Relaxed point defects in BaSn2P2 (R-3m)

Each is one defect in a periodic cell, named by the atoms that it adds and removes. Nearby atoms may have rearranged, and its site needn't be the most stable one. Unless it was free, the lattice is the bulk crystal's, which may come from another functional.

One P vacancy (Ba10P19Sn20, charge -3), relaxed in r2SCAN+rVV10:
49
Lattice="-10.1712 3.5234 0 -4.0685 -4.6979 -11.1169 -6.1027 -5.8723 11.1169" pbc="T T T"
P -6.101 -3.552 -8.972
P -10.173 -3.544 -9.005
Sn -8.147 -2.362 -7.665
Sn -6.077 -5.898 -7.589
Sn -12.212 -2.367 -7.647
Sn -8.145 -2.327 -3.55
Sn -14.262 -5.902 -3.523
Sn -10.199 -5.815 -3.543
Sn -10.178 1.194 -3.532
Sn -4.042 -2.585 -3.112
Sn -12.481 -2.214 -3.062
Sn -5.86 -5.688 -2.971
P -10.11 -8.171 -2.181
P -16.288 -4.753 -2.18
P -12.242 -4.768 -2.198
P -8.235 -4.642 -2.181
P -10.136 -1.159 -2.22
P -6.091 -1.138 -2.211
P -1.981 -1.122 -2.173
Ba -16.27 -7.068 -0.059
Ba -12.185 -7.071 -0.057
Ba -8.036 -6.961 -0.061
Ba -10.291 -3.473 -0.11
Ba -6.084 -3.522 -0.063
Ba -12.242 -0.02 -0.081
Ba -8.141 -0.016 -0.105
Ba -14.249 -3.499 -0.045
Ba -4.064 -0.117 -0.038
P -18.304 -5.854 2.137
P -14.246 -5.876 2.093
P -10.177 -5.872 2.113
P -8.15 -2.365 2.059
P -10.18 1.163 2.092
P -6.101 -5.854 2.217
P -4.057 -2.381 2.204
P -12.228 -2.345 2.198
Sn -10.141 -1.173 3.449
Sn -10.18 -8.216 3.505
Sn -16.268 -4.722 3.491
Sn -12.215 -4.735 3.472
Sn -8.176 -4.673 3.477
Sn -6.144 -1.201 3.461
Sn -14.241 -1.185 3.57
Sn -12.193 -4.721 7.59
Sn -8.071 -4.702 7.608
Sn -14.218 -1.153 7.598
P -10.147 -3.578 8.948
P -14.242 -3.519 8.913
Ba -6.08 -5.851 11.064

One P vacancy (Ba10P19Sn20, charge +1), relaxed in r2SCAN+rVV10:
49
Lattice="-10.1712 3.5234 0 -4.0685 -4.6979 -11.1169 -6.1027 -5.8723 11.1169" pbc="T T T"
P -10.193 -3.517 -8.985
P -6.099 -3.524 -8.953
Sn -6.114 -5.855 -7.57
Sn -8.152 -2.374 -7.619
Sn -12.179 -2.345 -7.579
Sn -10.154 -5.87 -3.559
Sn -14.233 -5.847 -3.557
Sn -8.134 -2.36 -3.567
Sn -10.205 1.182 -3.555
Sn -5.853 -5.729 -3.387
Sn -4.08 -2.655 -3.351
Sn -12.453 -2.197 -3.348
P -10.164 -8.226 -2.198
P -8.073 -4.709 -2.231
P -16.227 -4.622 -2.209
P -12.214 -4.641 -2.234
P -10.235 -1.185 -2.234
P -6.081 -1.219 -2.218
P -2.073 -1.239 -2.175
Ba -16.282 -7.042 -0.052
Ba -10.155 -3.533 -0.065
Ba -8.153 0.007 -0.075
Ba -8.129 -7.056 -0.031
Ba -12.208 -7.037 -0.049
Ba -4.085 0.002 -0.033
Ba -14.222 -3.543 0.112
Ba -6.115 -3.507 0.085
Ba -12.167 0.005 0.135
P -10.171 -5.875 2.135
P -8.142 -2.342 2.139
P -18.32 -5.885 2.175
P -14.247 -5.883 2.165
P -6.106 -5.875 2.185
P -12.185 -2.364 2.198
P -4.073 -2.342 2.189
P -10.164 1.189 2.21
Sn -10.175 -8.211 3.517
Sn -16.282 -4.719 3.526
Sn -12.194 -4.734 3.519
Sn -8.159 -4.69 3.502
Sn -14.24 -1.182 3.538
Sn -10.156 -1.174 3.534
Sn -6.127 -1.159 3.499
Sn -12.197 -4.71 7.56
Sn -8.155 -4.743 7.577
Sn -14.224 -1.139 7.569
P -14.245 -3.509 8.907
P -10.174 -3.525 8.907
Ba -6.114 -5.868 11.078

One P vacancy (Ba10P19Sn20, charge -1, atomic moments summing to 0.8 μB), loosely relaxed in r2SCAN+rVV10:
49
Lattice="-10.1712 3.5234 0 -4.0685 -4.6979 -11.1169 -6.1027 -5.8723 11.1169" pbc="T T T"
P -10.177 -3.531 -8.998
P -6.095 -3.537 -8.978
Sn -8.142 -2.362 -7.651
Sn -6.093 -5.873 -7.589
Sn -12.195 -2.36 -7.616
Sn -8.139 -2.344 -3.55
Sn -14.25 -5.868 -3.534
Sn -10.173 -5.836 -3.546
Sn -10.186 1.18 -3.541
Sn -5.852 -5.704 -3.133
Sn -4.054 -2.665 -3.147
Sn -12.507 -2.174 -3.113
P -10.144 -8.2 -2.199
P -16.272 -4.705 -2.176
P -12.226 -4.716 -2.205
P -8.167 -4.677 -2.187
P -10.167 -1.171 -2.209
P -6.095 -1.17 -2.207
P -2.01 -1.163 -2.175
Ba -16.282 -7.065 -0.061
Ba -12.196 -7.058 -0.062
Ba -10.224 -3.507 -0.084
Ba -8.141 0.003 -0.093
Ba -8.105 -7.022 -0.044
Ba -14.243 -3.485 0.003
Ba -6.072 -3.539 -0.012
Ba -12.227 -0.016 0.012
Ba -4.068 -0.042 -0.046
P -18.309 -5.876 2.148
P -14.245 -5.872 2.109
P -10.178 -5.875 2.122
P -8.138 -2.355 2.087
P -10.172 1.178 2.132
P -6.107 -5.869 2.189
P -4.068 -2.355 2.185
P -12.209 -2.349 2.187
Sn -10.176 -8.222 3.503
Sn -16.273 -4.725 3.5
Sn -12.21 -4.731 3.488
Sn -8.168 -4.683 3.483
Sn -14.245 -1.178 3.543
Sn -10.146 -1.17 3.48
Sn -6.133 -1.178 3.48
Sn -12.19 -4.719 7.573
Sn -8.113 -4.715 7.585
Sn -14.217 -1.148 7.585
P -14.238 -3.523 8.902
P -10.16 -3.546 8.923
Ba -6.086 -5.858 11.061

One P vacancy (Ba10P19Sn20, charge -2, atomic moments summing to 0.4 μB), loosely relaxed in r2SCAN+rVV10:
49
Lattice="-10.1712 3.5234 0 -4.0685 -4.6979 -11.1169 -6.1027 -5.8723 11.1169" pbc="T T T"
P -6.104 -3.555 -8.958
P -10.196 -3.541 -8.992
Sn -12.243 -2.366 -7.654
Sn -6.092 -5.896 -7.581
Sn -8.157 -2.387 -7.632
Sn -14.227 -5.895 -3.517
Sn -10.153 -5.831 -3.54
Sn -8.14 -2.307 -3.532
Sn -10.196 1.183 -3.532
Sn -4.118 -2.485 -3.241
Sn -12.5 -2.251 -3.075
Sn -5.653 -5.584 -3.012
P -10.124 -8.187 -2.215
P -12.196 -4.771 -2.183
P -16.231 -4.716 -2.173
P -8.129 -4.643 -2.203
P -10.174 -1.167 -2.195
P -6.115 -1.128 -2.16
P -2.03 -1.146 -2.181
Ba -16.273 -7.079 -0.067
Ba -8.079 -6.999 -0.095
Ba -10.229 -3.496 -0.097
Ba -12.318 -0.044 -0.119
Ba -8.176 0.013 -0.09
Ba -12.18 -7.089 -0.049
Ba -14.223 -3.539 0.03
Ba -6.073 -3.503 -0.013
Ba -4.072 -0.071 -0.018
P -18.315 -5.87 2.109
P -14.241 -5.903 2.132
P -10.17 -5.882 2.117
P -8.152 -2.355 2.091
P -10.223 1.163 2.085
P -6.108 -5.877 2.18
P -12.214 -2.35 2.181
P -4.069 -2.369 2.204
Sn -10.168 -8.228 3.501
Sn -16.289 -4.736 3.487
Sn -12.201 -4.733 3.488
Sn -8.166 -4.691 3.48
Sn -14.251 -1.2 3.543
Sn -10.161 -1.161 3.464
Sn -6.149 -1.188 3.483
Sn -12.199 -4.725 7.599
Sn -8.111 -4.719 7.586
Sn -14.185 -1.139 7.596
P -10.151 -3.57 8.946
P -14.252 -3.5 8.906
Ba -6.108 -5.858 11.042

One P vacancy (Ba10P19Sn20, charge +2, atomic moments summing to 0.5 μB), relaxed in r2SCAN+rVV10:
49
Lattice="-10.1712 3.5234 0 -4.0685 -4.6979 -11.1169 -6.1027 -5.8723 11.1169" pbc="T T T"
P -10.193 -3.517 -8.966
P -6.102 -3.523 -8.911
Sn -6.115 -5.867 -7.563
Sn -12.183 -2.35 -7.576
Sn -8.161 -2.362 -7.605
Sn -10.157 -5.88 -3.567
Sn -14.232 -5.835 -3.565
Sn -8.14 -2.357 -3.579
Sn -10.189 1.182 -3.559
Sn -5.92 -5.777 -3.449
Sn -4.079 -2.593 -3.363
Sn -12.358 -2.251 -3.442
P -8.065 -4.708 -2.258
P -10.171 -8.225 -2.2
P -16.241 -4.626 -2.219
P -12.205 -4.641 -2.233
P -10.227 -1.186 -2.232
P -6.077 -1.205 -2.25
P -2.081 -1.222 -2.205
Ba -8.154 -0.002 -0.058
Ba -8.129 -7.053 -0.03
Ba -16.279 -7.03 -0.045
Ba -12.208 -7.038 -0.04
Ba -10.14 -3.542 -0.047
Ba -4.074 0.015 -0.028
Ba -14.231 -3.564 0.103
Ba -6.123 -3.503 0.098
Ba -12.154 0.012 0.132
P -18.331 -5.886 2.197
P -14.246 -5.879 2.177
P -10.172 -5.887 2.166
P -6.104 -5.872 2.183
P -12.19 -2.365 2.187
P -8.138 -2.347 2.153
P -4.069 -2.34 2.198
P -10.165 1.186 2.226
Sn -10.175 -8.214 3.537
Sn -16.281 -4.71 3.528
Sn -12.2 -4.723 3.532
Sn -8.148 -4.694 3.514
Sn -14.237 -1.186 3.539
Sn -10.163 -1.188 3.541
Sn -6.125 -1.164 3.513
Sn -12.207 -4.686 7.561
Sn -8.157 -4.723 7.57
Sn -14.236 -1.148 7.567
P -14.246 -3.511 8.922
P -10.178 -3.513 8.895
Ba -6.128 -5.874 11.077

One interstitial P atom (Ba10P21Sn20, charge +1), loosely relaxed in r2SCAN+rVV10:
51
Lattice="-10.1712 3.5234 0 -4.0685 -4.6979 -11.1169 -6.1027 -5.8723 11.1169" pbc="T T T"
P -10.193 -3.489 -8.973
P -6.102 -3.484 -8.959
Sn -6.107 -5.802 -7.771
Sn -12.197 -2.317 -7.554
Sn -8.156 -2.34 -7.583
P -5.699 -4.719 -5.575
Sn -14.165 -5.872 -3.597
Sn -8.128 -2.298 -3.564
Sn -4.116 -2.317 -3.557
Sn -10.159 -5.857 -3.539
Sn -12.193 -2.303 -3.539
Sn -10.175 1.199 -3.526
Sn -6.068 -5.807 -3.359
P -16.276 -4.67 -2.352
P -10.174 -8.201 -2.177
P -12.185 -4.672 -2.198
P -8.11 -4.664 -2.203
P -2.051 -1.156 -2.184
P -14.238 -1.136 -2.159
P -10.176 -1.139 -2.159
P -6.121 -1.146 -2.164
Ba -16.281 -6.987 -0.008
Ba -12.2 -7.017 -0.018
Ba -8.151 -7.04 0.034
Ba -14.238 -3.541 -0.01
Ba -10.154 -3.501 -0.015
Ba -12.229 0.013 -0.034
Ba -8.164 0.043 0
Ba -4.081 0.048 -0.035
Ba -6.084 -3.462 0.072
P -12.215 -2.348 2.12
P -18.326 -5.862 2.187
P -14.238 -5.856 2.155
P -6.095 -5.858 2.159
P -10.169 -5.846 2.15
P -8.15 -2.318 2.176
P -4.08 -2.318 2.302
P -10.203 1.185 2.253
Sn -16.27 -4.698 3.517
Sn -12.207 -4.69 3.494
Sn -8.141 -4.693 3.517
Sn -14.225 -1.237 3.545
Sn -10.214 -1.218 3.532
Sn -10.174 -8.209 3.566
Sn -6.171 -1.098 3.559
Sn -14.315 -1.177 7.521
Sn -12.207 -4.673 7.585
Sn -8.151 -4.67 7.586
P -14.232 -3.486 8.929
P -10.184 -3.482 8.935
Ba -6.093 -5.857 11.067

One interstitial P atom (Ba10P21Sn20, charge +3), loosely relaxed in r2SCAN+rVV10:
51
Lattice="-10.1712 3.5234 0 -4.0685 -4.6979 -11.1169 -6.1027 -5.8723 11.1169" pbc="T T T"
P -10.177 -3.469 -8.948
P -5.768 -3.372 -8.254
Sn -12.289 -2.297 -7.638
Sn -6.031 -6.046 -7.517
Sn -8.256 -2.213 -7.48
Sn -3.779 -2.581 -6.479
Sn -10.162 -5.796 -3.695
Sn -6.096 -5.841 -3.651
Sn -14.214 -5.89 -3.637
Sn -12.162 -2.3 -3.601
Sn -10.195 1.102 -3.592
Sn -8.108 -2.249 -3.543
Sn -4.189 -2.289 -3.389
P -10.202 -8.212 -2.425
P -16.266 -4.701 -2.348
P -12.198 -4.668 -2.296
P -8.118 -4.636 -2.311
P -14.239 -1.155 -2.283
P -2.091 -1.187 -2.295
P -10.16 -1.199 -2.165
P -6.099 -1.091 -2.097
Ba -8.115 -7.026 -0.354
Ba -12.247 -6.991 -0.276
Ba -16.307 -7.036 -0.13
Ba -10.149 -3.576 -0.061
Ba -14.259 -3.519 -0.111
Ba -6.098 -3.505 -0.025
Ba -12.216 -0.026 -0.024
Ba -8.153 0.008 0.027
Ba -3.984 0.075 0.087
P -10.183 -8.201 1.757
P -6.123 -5.886 2.045
P -18.414 -5.817 1.997
P -14.299 -5.877 2.146
P -12.188 -2.429 2.086
P -8.151 -2.398 2.144
P -10.181 1.173 2.127
P -4.041 -2.33 2.168
P -10.157 -6.277 2.919
Sn -16.373 -4.629 3.439
Sn -14.234 -1.243 3.44
Sn -10.191 -1.229 3.473
Sn -6.116 -1.175 3.517
Sn -12.405 -4.682 3.599
Sn -7.941 -4.689 3.569
Sn -8.215 -4.697 7.445
Sn -14.233 -1.202 7.404
Sn -12.196 -4.711 7.54
P -14.257 -3.547 8.811
P -10.186 -3.522 8.88
Ba -16.295 -2.386 10.804

One interstitial P atom (Ba10P21Sn20, charge -1), loosely relaxed in r2SCAN+rVV10:
51
Lattice="-10.1712 3.5234 0 -4.0685 -4.6979 -11.1169 -6.1027 -5.8723 11.1169" pbc="T T T"
P -10.151 -3.511 -8.91
P -6.083 -3.495 -8.846
Sn -6.107 -5.898 -7.572
Sn -8.141 -2.299 -7.56
Sn -12.222 -2.375 -7.546
P -5.107 -4.668 -4.347
Sn -6.986 -6.317 -3.926
Sn -7.892 -2.483 -3.561
Sn -14.272 -5.825 -3.468
Sn -10.289 -5.825 -3.457
Sn -12.046 -2.33 -3.498
Sn -3.936 -2.124 -3.549
Sn -10.116 1.191 -3.415
P -14.145 -1.037 -2.456
P -16.342 -4.722 -2.171
P -10.169 -8.172 -2.111
P -12.294 -4.653 -2.073
P -8.239 -4.737 -2.129
P -10.029 -1.182 -2.143
P -6.017 -1.15 -2.139
P -1.899 -1.053 -2.038
Ba -6.106 -3.525 -0.06
Ba -14.305 -3.441 -0.069
Ba -12.209 0.005 -0.149
Ba -10.186 -3.505 0.007
Ba -8.106 -0.007 0.038
Ba -20.285 -6.989 0.099
Ba -16.271 -7.027 0.058
Ba -12.2 -7.014 0.056
Ba -8.155 -7.037 0.057
Ba -4.016 0.028 0.052
P -4.068 -2.367 2.117
P -12.226 -2.317 2.108
P -14.238 -5.809 2.17
P -10.171 -5.838 2.211
P -6.105 -5.841 2.179
P -8.119 -2.353 2.175
P -10.188 1.166 2.167
P -18.283 -5.846 2.282
Sn -8.127 -4.68 3.545
Sn -12.212 -4.633 3.511
Sn -14.228 -1.153 3.5
Sn -10.19 -1.186 3.492
Sn -6.057 -1.196 3.518
Sn -10.161 -8.186 3.631
Sn -16.239 -4.65 3.573
Sn -14.292 -1.211 7.638
Sn -12.199 -4.656 7.672
Sn -8.102 -4.643 7.683
P -10.165 -3.486 9.01
P -14.219 -3.539 9.06

One interstitial P atom (Ba10P21Sn20, charge -3), loosely relaxed in r2SCAN+rVV10:
51
Lattice="-10.1712 3.5234 0 -4.0685 -4.6979 -11.1169 -6.1027 -5.8723 11.1169" pbc="T T T"
P -10.143 -3.615 -8.975
P -6.094 -3.54 -8.964
Sn -12.133 -2.408 -7.644
Sn -6.088 -5.807 -7.501
Sn -8.022 -2.466 -7.417
P -6.09 -3.523 -5.448
Sn -4.193 -2.46 -3.774
Sn -8.003 -2.411 -3.772
Sn -6.115 -5.703 -3.743
Sn -10.167 -5.86 -3.519
Sn -14.312 -5.844 -3.45
Sn -12.2 -2.275 -3.486
Sn -10.221 1.188 -3.417
P -6.1 -1.197 -2.27
P -12.221 -4.69 -2.183
P -8.142 -4.671 -2.245
P -14.287 -1.149 -2.22
P -10.141 -8.189 -2.135
P -10.256 -1.125 -2.094
P -16.272 -4.775 -2.014
P -1.948 -1.092 -2.046
Ba -10.201 -3.492 -0.072
Ba -6.138 -3.524 -0.068
Ba -20.26 -7.02 0.034
Ba -12.214 -7.039 -0.004
Ba -8.125 -7.045 0.027
Ba -14.258 -3.508 -0.03
Ba -8.132 -0.029 -0.049
Ba -4.062 -0.026 -0.042
Ba -12.24 0.069 -0.009
Ba -16.236 -7.122 0.07
P -10.189 -5.841 2.112
P -8.181 -2.379 2.106
P -4.133 -2.356 2.137
P -12.218 -2.306 2.12
P -10.124 1.17 2.123
P -18.248 -5.894 2.199
P -6.105 -5.856 2.15
P -14.199 -5.844 2.152
Sn -16.228 -4.711 3.502
Sn -12.195 -4.675 3.461
Sn -8.181 -4.711 3.465
Sn -10.175 -1.158 3.456
Sn -6.147 -1.228 3.468
Sn -14.249 -1.145 3.484
Sn -10.273 -8.279 3.678
Sn -12.193 -4.693 7.598
Sn -8.091 -4.736 7.664
Sn -14.168 -1.145 7.689
P -14.208 -3.533 8.973
P -10.149 -3.542 8.954

One interstitial P atom (Ba10P21Sn20, charge -2, atomic moments summing to 0.5 μB), loosely relaxed in r2SCAN+rVV10:
51
Lattice="-10.1712 3.5234 0 -4.0685 -4.6979 -11.1169 -6.1027 -5.8723 11.1169" pbc="T T T"
P -10.169 -3.611 -9.003
P -6.115 -3.523 -8.954
Sn -12.157 -2.418 -7.662
Sn -6.081 -5.828 -7.559
Sn -8.074 -2.423 -7.444
P -6.291 -3.338 -5.38
Sn -4.211 -2.416 -3.77
Sn -6.131 -5.699 -3.736
Sn -8.021 -2.396 -3.567
Sn -14.294 -5.851 -3.465
Sn -10.149 -5.855 -3.504
Sn -12.218 -2.326 -3.539
Sn -10.211 1.217 -3.468
P -14.27 -1.144 -2.263
P -12.21 -4.694 -2.179
P -8.116 -4.686 -2.179
P -10.223 -1.16 -2.187
P -6.085 -1.189 -2.209
P -10.133 -8.188 -2.141
P -16.27 -4.747 -2.06
P -1.953 -1.117 -2.068
Ba -14.256 -3.498 -0.05
Ba -12.23 0.027 -0.056
Ba -16.245 -7.11 0.026
Ba -8.123 -7.064 0.042
Ba -20.273 -7.02 0.017
Ba -12.204 -7.04 -0.011
Ba -10.191 -3.533 -0.025
Ba -6.082 -3.527 -0.024
Ba -8.136 -0.024 -0.041
Ba -4.05 -0.018 -0.023
P -14.206 -5.841 2.117
P -8.157 -2.386 2.112
P -12.207 -2.324 2.113
P -10.152 1.154 2.105
P -18.249 -5.904 2.18
P -10.186 -5.888 2.198
P -6.094 -5.863 2.165
P -4.072 -2.351 2.178
Sn -16.223 -4.727 3.497
Sn -12.231 -4.68 3.478
Sn -8.146 -4.705 3.504
Sn -14.223 -1.175 3.502
Sn -10.171 -1.172 3.455
Sn -6.136 -1.206 3.476
Sn -10.238 -8.293 3.611
Sn -12.188 -4.7 7.599
Sn -8.088 -4.736 7.659
Sn -14.176 -1.141 7.663
P -14.212 -3.533 8.953
P -10.146 -3.544 8.951

One interstitial Ba atom (Ba11P20Sn20, charge +2), loosely relaxed in r2SCAN+rVV10:
51
Lattice="-10.1712 3.5234 0 -4.0685 -4.6979 -11.1169 -6.1027 -5.8723 11.1169" pbc="T T T"
P -10.234 -3.529 -8.977
P -6.106 -3.521 -8.931
Sn -6.099 -6.026 -7.764
Sn -8.284 -2.275 -7.785
Sn -12.231 -2.339 -7.586
Ba -6.103 -3.493 -5.506
Sn -14.215 -5.878 -3.55
Sn -10.183 -5.869 -3.55
Sn -12.225 -2.351 -3.539
Sn -10.171 1.207 -3.547
Sn -8.299 -2.246 -3.361
Sn -6.094 -6.034 -3.348
Sn -3.888 -2.272 -3.342
P -10.159 -8.215 -2.196
P -12.2 -4.688 -2.189
P -8.147 -4.687 -2.192
P -14.23 -1.174 -2.158
P -6.095 -1.169 -2.201
P -16.264 -4.775 -2.133
P -10.257 -1.123 -2.133
P -1.958 -1.133 -2.094
Ba -12.198 -7.049 -0.06
Ba -16.271 -7.091 -0.05
Ba -20.297 -7.024 0
Ba -8.124 -7.039 -0.023
Ba -14.226 -3.511 0.007
Ba -10.179 -3.505 0.006
Ba -6.119 -3.532 0
Ba -8.137 -0.007 -0.04
Ba -4.076 0.016 -0.01
Ba -12.226 -0.022 0.064
P -18.246 -5.876 2.133
P -14.254 -5.848 2.105
P -10.148 -5.836 2.117
P -10.141 1.136 2.142
P -6.098 -5.875 2.168
P -12.201 -2.382 2.216
P -4.105 -2.378 2.151
P -8.123 -2.343 2.174
Sn -10.03 -8.143 3.327
Sn -16.25 -4.684 3.524
Sn -12.204 -4.749 3.522
Sn -8.116 -4.691 3.522
Sn -14.252 -1.208 3.543
Sn -10.154 -1.212 3.548
Sn -6.108 -1.176 3.533
Sn -12.193 -4.676 7.549
Sn -8.113 -4.683 7.573
Sn -14.246 -1.176 7.56
P -14.238 -3.526 8.906
P -10.158 -3.53 8.907

One interstitial Sn atom (Ba10P20Sn21, charge +4), loosely relaxed in r2SCAN+rVV10:
51
Lattice="-10.1712 3.5234 0 -4.0685 -4.6979 -11.1169 -6.1027 -5.8723 11.1169" pbc="T T T"
P -10.172 -3.485 -8.971
P -6.009 -3.472 -8.141
Sn -6.057 -6.114 -7.458
Sn -12.239 -2.542 -7.51
Sn -8.352 -2.175 -7.449
Sn -4.032 -2.357 -6.514
Sn -14.205 -5.891 -3.776
Sn -10.123 -5.795 -3.773
Sn -6.067 -5.827 -3.681
Sn -8.107 -2.25 -3.554
Sn -12.158 -2.209 -3.648
Sn -10.193 1.045 -3.633
Sn -4.148 -2.355 -3.315
P -10.171 -8.243 -2.485
P -12.19 -4.601 -2.459
P -16.212 -4.73 -2.432
P -8.107 -4.638 -2.341
P -2.079 -1.203 -2.312
P -14.24 -1.18 -2.241
P -10.146 -1.22 -2.148
P -6.066 -1.086 -2.137
Ba -12.32 -6.91 -0.553
Ba -7.996 -7.01 -0.489
Ba -16.363 -7.032 -0.092
Ba -14.224 -3.526 -0.119
Ba -10.151 -3.657 0.008
Ba -6.104 -3.486 -0.003
Ba -12.208 -0.058 0.007
Ba -8.136 -0.038 0.024
Ba -3.9 0.119 0.146
Sn -10.246 -8.182 1.638
P -14.244 -5.916 2.046
P -6.144 -5.899 2.061
P -10.166 1.2 2.126
P -12.214 -2.418 2.15
P -8.155 -2.397 2.18
P -4.046 -2.32 2.171
P -18.414 -5.817 2.796
P -10.201 -5.966 2.909
Sn -14.268 -1.204 3.446
Sn -16.097 -4.58 3.534
Sn -10.198 -1.201 3.487
Sn -6.103 -1.166 3.516
Sn -7.931 -4.651 3.618
Sn -12.484 -4.65 3.634
Sn -14.198 -1.224 7.335
Sn -12.199 -4.758 7.441
Sn -8.2 -4.728 7.41
P -14.212 -3.589 8.719
P -10.245 -3.535 8.769
Ba -16.264 -2.513 10.689

One interstitial Sn atom (Ba10P20Sn21, charge +2), relaxed in r2SCAN+rVV10:
51
Lattice="-10.1712 3.5234 0 -4.0685 -4.6979 -11.1169 -6.1027 -5.8723 11.1169" pbc="T T T"
P -6.094 -3.515 -9.23
P -10.163 -3.533 -8.887
Sn -6.088 -5.795 -7.796
Sn -8.057 -2.391 -7.783
Sn -12.222 -2.364 -7.528
Sn -6.097 -3.568 -5.637
Sn -14.226 -5.845 -3.558
Sn -10.119 1.167 -3.558
Sn -10.149 -5.834 -3.538
Sn -12.192 -2.301 -3.54
Sn -6.116 -5.874 -3.41
Sn -8.132 -2.357 -3.411
Sn -4.118 -2.327 -3.428
P -10.162 -8.209 -2.229
P -16.283 -4.719 -2.193
P -12.192 -4.645 -2.214
P -14.247 -1.174 -2.153
P -10.154 -1.151 -2.157
P -2.026 -1.191 -2.238
P -8.128 -4.697 -2.11
P -6.133 -1.168 -2.137
Ba -12.19 -6.987 -0.125
Ba -4.095 0.001 -0.088
Ba -8.148 -7.062 0.005
Ba -16.255 -7.029 0.003
Ba -14.245 -3.555 0.001
Ba -10.161 -3.513 0.044
Ba -12.23 -0.02 -0.016
Ba -6.096 -3.527 0.078
Ba -8.116 0.015 0.054
P -18.325 -5.907 2.21
P -14.22 -5.873 2.232
P -10.187 -5.886 2.221
P -6.09 -5.901 2.19
P -12.212 -2.368 2.185
P -8.136 -2.347 2.22
P -4.047 -2.329 2.224
P -10.18 1.178 2.195
Sn -10.242 -8.275 3.323
Sn -16.289 -4.703 3.585
Sn -12.2 -4.689 3.586
Sn -8.11 -4.722 3.566
Sn -14.224 -1.209 3.56
Sn -10.201 -1.198 3.56
Sn -6.105 -1.19 3.593
Sn -8.152 -4.667 7.548
Sn -14.235 -1.176 7.547
Sn -12.194 -4.693 7.569
P -14.198 -3.523 8.917
P -10.182 -3.497 8.918
Ba -16.243 -2.375 10.979

One interstitial Sn atom (Ba10P20Sn21, charge +1, atomic moments summing to 0.4 μB), loosely relaxed in r2SCAN+rVV10:
51
Lattice="-10.1712 3.5234 0 -4.0685 -4.6979 -11.1169 -6.1027 -5.8723 11.1169" pbc="T T T"
P -6.119 -3.539 -9.127
P -10.199 -3.536 -8.962
Sn -8.112 -2.391 -7.657
Sn -6.094 -5.843 -7.642
Sn -12.22 -2.38 -7.574
Sn -5.651 -3.229 -5.62
Sn -14.243 -5.85 -3.534
Sn -6.107 -5.883 -3.505
Sn -10.17 -5.847 -3.542
Sn -12.219 -2.307 -3.528
Sn -8.152 -2.339 -3.496
Sn -10.137 1.15 -3.544
Sn -4.088 -2.331 -3.301
P -10.169 -8.223 -2.208
P -16.272 -4.723 -2.157
P -12.209 -4.664 -2.198
P -8.135 -4.691 -2.175
P -2.016 -1.178 -2.209
P -14.263 -1.192 -2.123
P -10.193 -1.157 -2.149
P -6.142 -1.168 -2.119
Ba -12.212 -7.017 -0.094
Ba -16.26 -7.057 -0.015
Ba -8.13 -7.052 -0.048
Ba -14.244 -3.557 0.028
Ba -10.173 -3.513 -0.007
Ba -12.234 -0.017 0.034
Ba -8.163 -0.01 0.036
Ba -4.099 -0.008 -0.028
Ba -6.135 -3.538 0.06
P -18.297 -5.906 2.165
P -14.227 -5.894 2.209
P -10.179 -5.866 2.167
P -6.107 -5.899 2.184
P -12.211 -2.371 2.192
P -8.162 -2.366 2.199
P -4.086 -2.346 2.181
P -10.187 1.175 2.183
Sn -10.195 -8.246 3.228
Sn -16.275 -4.716 3.547
Sn -8.126 -4.719 3.544
Sn -14.244 -1.187 3.535
Sn -10.198 -1.188 3.543
Sn -6.12 -1.18 3.529
Sn -12.212 -4.726 3.564
Sn -12.199 -4.711 7.582
Sn -8.142 -4.672 7.554
Sn -14.221 -1.172 7.573
P -14.221 -3.533 8.924
P -10.175 -3.522 8.917
Ba -16.256 -2.381 11.034

P in place of one Ba atom (Ba9P21Sn20, charge +1), loosely relaxed in r2SCAN+rVV10:
50
Lattice="-10.1712 3.5234 0 -4.0685 -4.6979 -11.1169 -6.1027 -5.8723 11.1169" pbc="T T T"
P -5.813 -3.609 -9.183
P -10.111 -3.522 -8.932
Sn -8.018 -2.398 -7.747
Sn -12.22 -2.306 -7.651
Sn -6.047 -5.85 -7.609
Sn -10.153 1.142 -3.686
Sn -4.142 -2.383 -3.562
Sn -8.136 -2.332 -3.558
Sn -14.243 -5.88 -3.535
Sn -6.069 -5.875 -3.52
Sn -12.214 -2.333 -3.533
Sn -10.174 -6.091 -3.285
P -2.036 -1.239 -2.374
P -16.291 -4.709 -2.17
P -12.173 -4.707 -2.196
P -8.144 -4.697 -2.214
P -10.161 -1.146 -2.244
P -14.222 -1.174 -2.133
P -6.132 -1.183 -2.15
P -10.199 -8.616 -1.677
Ba -16.417 -7.108 -0.148
Ba -3.93 -0.052 -0.133
Ba -8.141 -7.009 0.027
Ba -14.235 -3.528 -0.017
Ba -10.147 -3.452 -0.006
Ba -6.091 -3.513 0.035
Ba -12.089 0.179 -0.018
Ba -8.203 0.16 0.016
Ba -12.264 -6.999 0.058
P -10.228 -9.875 0.308
P -18.684 -5.994 1.85
P -12.212 -2.317 2.129
P -10.196 -5.815 2.176
P -8.096 -2.322 2.19
P -4.036 -2.34 2.192
P -14.358 -5.863 2.251
P -6.092 -5.89 2.255
P -10.149 1.064 2.353
Sn -16.51 -4.766 3.38
Sn -10.166 -8.168 3.528
Sn -12.241 -4.626 3.521
Sn -8.154 -4.658 3.552
Sn -10.164 -1.289 3.612
Sn -14.179 -1.172 3.55
Sn -6.061 -1.171 3.556
Sn -12.16 -4.747 7.533
Sn -8.068 -4.699 7.673
Sn -14.327 -1.181 7.699
P -14.237 -3.598 8.78
P -10.169 -3.533 8.932
